Relaxed surfaces of ReMo7Si16 (P4/mmm)

Miller indices refer to the conventional cell with roughly a = 6.4 Å, c = 7.8 Å. A slab's termination, or an adsorbate's site, needn't be the most stable one. Unless it was free, the lattice is the bulk crystal's, which may come from another functional.

A (110) slab (21 Mo, 3 Re and 48 Si atoms), relaxed in PBEsol with the first 24 atoms held:
72
Lattice="7.799 0 0 0 9.0176 0 0 0 25.8621" pbc="T T F"
Si 1.29 0 11.815
Mo 3.9 0 11.799
Si 6.509 0 11.815
Mo 0 2.254 11.809
Si 2.61 2.254 11.809
Si 5.189 2.254 11.809
Si 1.29 4.509 11.803
Mo 3.9 4.509 11.819
Si 6.509 4.509 11.803
Mo 0 6.763 11.809
Si 2.61 6.763 11.809
Si 5.189 6.763 11.809
Mo 0 0 14.063
Si 2.621 0 14.063
Si 5.178 0 14.063
Si 1.29 2.248 14.063
Si 6.509 2.248 14.063
Mo 3.9 2.265 14.063
Re 0 4.509 14.063
Si 2.613 4.509 14.063
Si 5.186 4.509 14.063
Si 1.29 6.769 14.063
Mo 3.9 6.753 14.063
Si 6.509 6.769 14.063
Si 1.264 0 7.297
Si 6.535 0 7.297
Si 2.636 2.253 7.275
Si 5.163 2.253 7.275
Si 1.257 4.509 7.286
Si 6.542 4.509 7.286
Si 2.636 6.765 7.275
Si 5.163 6.765 7.275
Mo 3.9 0 7.398
Mo 0 2.236 7.416
Mo 3.9 4.509 7.391
Mo 0 6.782 7.416
Si 2.616 0 9.528
Si 5.183 0 9.528
Si 1.288 2.258 9.533
Si 6.511 2.258 9.533
Si 2.62 4.509 9.523
Si 5.179 4.509 9.523
Si 1.288 6.759 9.533
Si 6.511 6.759 9.533
Re 0 0 9.6
Mo 3.9 2.247 9.576
Mo 0 4.509 9.589
Mo 3.9 6.77 9.576
Si 1.292 0 16.31
Mo 3.9 0 16.3
Si 6.507 0 16.31
Mo 0 2.277 16.273
Mo 3.9 4.509 16.292
Mo 0 6.741 16.273
Si 2.614 2.256 16.353
Si 5.185 2.256 16.353
Si 1.288 4.509 16.36
Si 6.511 4.509 16.36
Si 2.614 6.762 16.353
Si 5.185 6.762 16.353
Re 0 0 18.361
Mo 3.9 2.243 18.485
Mo 0 4.509 18.491
Mo 3.9 6.775 18.485
Si 2.615 0 18.611
Si 5.184 0 18.611
Si 1.249 2.216 18.599
Si 6.55 2.216 18.599
Si 2.642 4.509 18.599
Si 5.157 4.509 18.599
Si 1.249 6.802 18.599
Si 6.55 6.802 18.599

A (001) slab (14 Mo, 2 Re and 32 Si atoms), relaxed in PBEsol with the first 16 atoms held:
48
Lattice="6.3764 0 0 0 6.3764 0 0 0 28.858" pbc="T T F"
Re 0 0 12.479
Mo 3.188 0 12.479
Mo 0 3.188 12.479
Mo 3.188 3.188 12.479
Si 1.598 1.598 13.769
Si 4.778 1.598 13.769
Si 1.598 4.778 13.769
Si 4.778 4.778 13.769
Si 0 0 15.092
Si 3.188 0 15.089
Si 0 3.188 15.089
Si 3.188 3.188 15.1
Mo 1.587 1.587 16.378
Mo 4.789 1.587 16.378
Mo 1.587 4.789 16.378
Mo 4.789 4.789 16.378
Si 0 0 7.344
Si 3.188 0 7.368
Si 0 3.188 7.368
Si 3.188 3.188 7.355
Mo 1.591 1.591 8.613
Mo 4.785 1.591 8.613
Mo 1.591 4.785 8.613
Mo 4.785 4.785 8.613
Si 0 0 9.857
Si 3.188 0 9.867
Si 0 3.188 9.867
Si 3.188 3.188 9.858
Si 1.599 1.599 11.165
Si 4.777 1.599 11.165
Si 1.599 4.777 11.165
Si 4.777 4.777 11.165
Si 0 0 17.676
Si 3.188 0 17.691
Si 0 3.188 17.691
Si 3.188 3.188 17.69
Si 1.612 1.612 18.996
Si 4.765 1.612 18.996
Si 1.612 4.765 18.996
Si 4.765 4.765 18.996
Re 0 0 20.183
Mo 3.188 0 20.263
Mo 0 3.188 20.263
Mo 3.188 3.188 20.256
Si 1.547 1.547 21.519
Si 4.83 1.547 21.519
Si 1.547 4.83 21.519
Si 4.83 4.83 21.519

A (201) slab (28 Mo, 4 Re and 64 Si atoms), relaxed in PBEsol:
96
Lattice="6.3764 0 0 0 16.851 0 0 0 25.4173" pbc="T T F"
Si 0 3.504 7.434
Si 3.188 3.496 7.412
Si 1.588 7.725 7.429
Si 4.788 7.725 7.429
Si 0 12.006 7.443
Si 3.188 11.96 7.428
Si 1.57 16.094 7.428
Si 4.806 16.094 7.428
Mo 1.589 1.734 8.34
Mo 4.787 1.734 8.34
Mo 3.188 5.956 8.348
Mo 1.586 10.198 8.349
Mo 4.79 10.198 8.349
Mo 0 5.958 8.362
Re 0 14.386 8.434
Mo 3.188 14.379 8.363
Si 1.601 4.193 9.225
Si 4.775 4.193 9.225
Si 0 8.421 9.237
Si 3.188 8.427 9.227
Si 3.188 16.826 9.231
Si 1.6 12.621 9.267
Si 4.776 12.621 9.267
Si 0 16.833 9.257
Si 0 2.377 10.213
Si 3.188 2.374 10.212
Si 1.597 6.601 10.216
Si 4.779 6.601 10.216
Si 0 10.813 10.235
Si 3.188 10.806 10.228
Si 1.602 15.016 10.243
Si 4.775 15.016 10.243
Mo 1.59 0.586 11.246
Mo 4.786 0.586 11.246
Re 0 4.799 11.241
Mo 3.188 4.798 11.238
Mo 1.591 9.01 11.256
Mo 4.785 9.01 11.256
Mo 0 13.216 11.282
Mo 3.188 13.222 11.273
Si 1.596 3.002 12.202
Si 4.78 3.002 12.202
Si 0 7.218 12.212
Si 3.188 7.217 12.212
Si 1.596 11.429 12.225
Si 4.781 11.429 12.225
Si 0 15.64 12.221
Si 3.188 15.647 12.225
Si 0 1.192 13.196
Si 3.188 1.185 13.193
Si 1.596 5.402 13.192
Si 4.781 5.402 13.192
Si 0 9.613 13.205
Si 3.188 9.614 13.206
Si 1.596 13.829 13.216
Si 4.78 13.829 13.216
Mo 0 3.616 14.136
Mo 3.188 3.61 14.144
Mo 1.591 7.821 14.162
Mo 4.785 7.821 14.162
Re 0 12.033 14.176
Mo 3.188 12.034 14.179
Mo 1.59 16.246 14.171
Mo 4.786 16.246 14.171
Si 1.602 1.815 15.174
Si 4.775 1.815 15.174
Si 0 6.019 15.183
Si 3.188 6.026 15.189
Si 1.597 10.23 15.201
Si 4.779 10.23 15.201
Si 0 14.455 15.205
Si 3.188 14.458 15.205
Si 0 -0.001 16.16
Si 3.188 0.005 16.186
Si 1.6 4.211 16.15
Si 4.776 4.211 16.15
Si 0 8.411 16.18
Si 3.188 8.404 16.19
Si 1.601 12.639 16.192
Si 4.775 12.639 16.192
Re 0 2.445 16.984
Mo 3.188 2.453 17.054
Mo 1.586 6.634 17.068
Mo 4.79 6.634 17.068
Mo 0 10.874 17.055
Mo 3.188 10.875 17.069
Mo 1.589 15.098 17.078
Mo 4.787 15.098 17.078
Si 1.57 0.737 17.989
Si 4.806 0.737 17.989
Si 0 4.826 17.974
Si 3.188 4.872 17.99
Si 1.588 9.106 17.988
Si 4.788 9.106 17.988
Si 0 13.328 17.984
Si 3.188 13.336 18.005

A (101) slab (21 Mo, 3 Re and 48 Si atoms), relaxed in PBEsol with the first 28 atoms held:
72
Lattice="6.3764 0 0 0 10.0739 0 0 0 28.9893" pbc="T T F"
Si 0 8.061 11.826
Si 3.188 8.059 11.825
Si 1.598 6.025 12.226
Si 4.778 6.025 12.226
Mo 0 4.02 12.641
Mo 3.188 4.02 12.641
Si 1.598 2.015 13.055
Si 4.778 2.015 13.055
Si 0 10.053 13.455
Si 3.188 10.055 13.457
Mo 1.587 8.052 13.869
Mo 4.789 8.052 13.869
Si 0 6.041 14.293
Si 3.188 6.049 14.3
Si 1.598 4.012 14.688
Si 4.778 4.012 14.688
Re 0 2.002 15.109
Mo 3.188 2.002 15.109
Si 1.598 10.065 15.53
Si 4.778 10.065 15.53
Si 0 8.037 15.925
Si 3.188 8.028 15.918
Mo 1.587 6.025 16.348
Mo 4.789 6.025 16.348
Si 0 4.025 16.763
Si 3.188 4.023 16.761
Si 1.598 1.989 17.163
Si 4.778 1.989 17.163
Si 1.593 9.977 7.374
Si 4.784 9.977 7.374
Mo 0 8.058 7.813
Mo 3.188 8.056 7.811
Si 1.57 6.072 8.082
Si 4.806 6.072 8.082
Si 0 3.955 8.545
Si 3.188 3.922 8.608
Mo 1.587 1.99 8.983
Mo 4.789 1.99 8.983
Si 0 0.006 9.31
Si 3.188 0.011 9.302
Si 1.598 8.057 9.739
Si 4.778 8.057 9.739
Re 0 6.005 10.198
Mo 3.188 5.995 10.169
Si 1.587 4.013 10.577
Si 4.79 4.013 10.577
Si 0 1.997 10.962
Si 3.188 1.995 10.954
Mo 1.591 10.059 11.436
Mo 4.786 10.059 11.436
Mo 0 0.003 17.53
Mo 3.188 10.065 17.544
Si 1.605 8.052 18.009
Si 4.772 8.052 18.009
Si 0 6.034 18.393
Si 3.188 6.027 18.431
Mo 1.59 4.047 18.82
Mo 4.787 4.047 18.82
Si 0 1.997 19.241
Si 3.188 1.991 19.253
Si 1.601 10.041 19.659
Si 4.776 10.041 19.659
Re 0 8.092 19.91
Mo 3.188 8.053 20.004
Si 1.544 6.152 20.426
Si 4.832 6.152 20.426
Si 3.188 3.919 20.905
Si 0 3.978 20.94
Mo 1.576 1.949 21.182
Mo 4.801 1.949 21.182
Si 3.188 0.04 21.607
Si 0 10.06 21.58
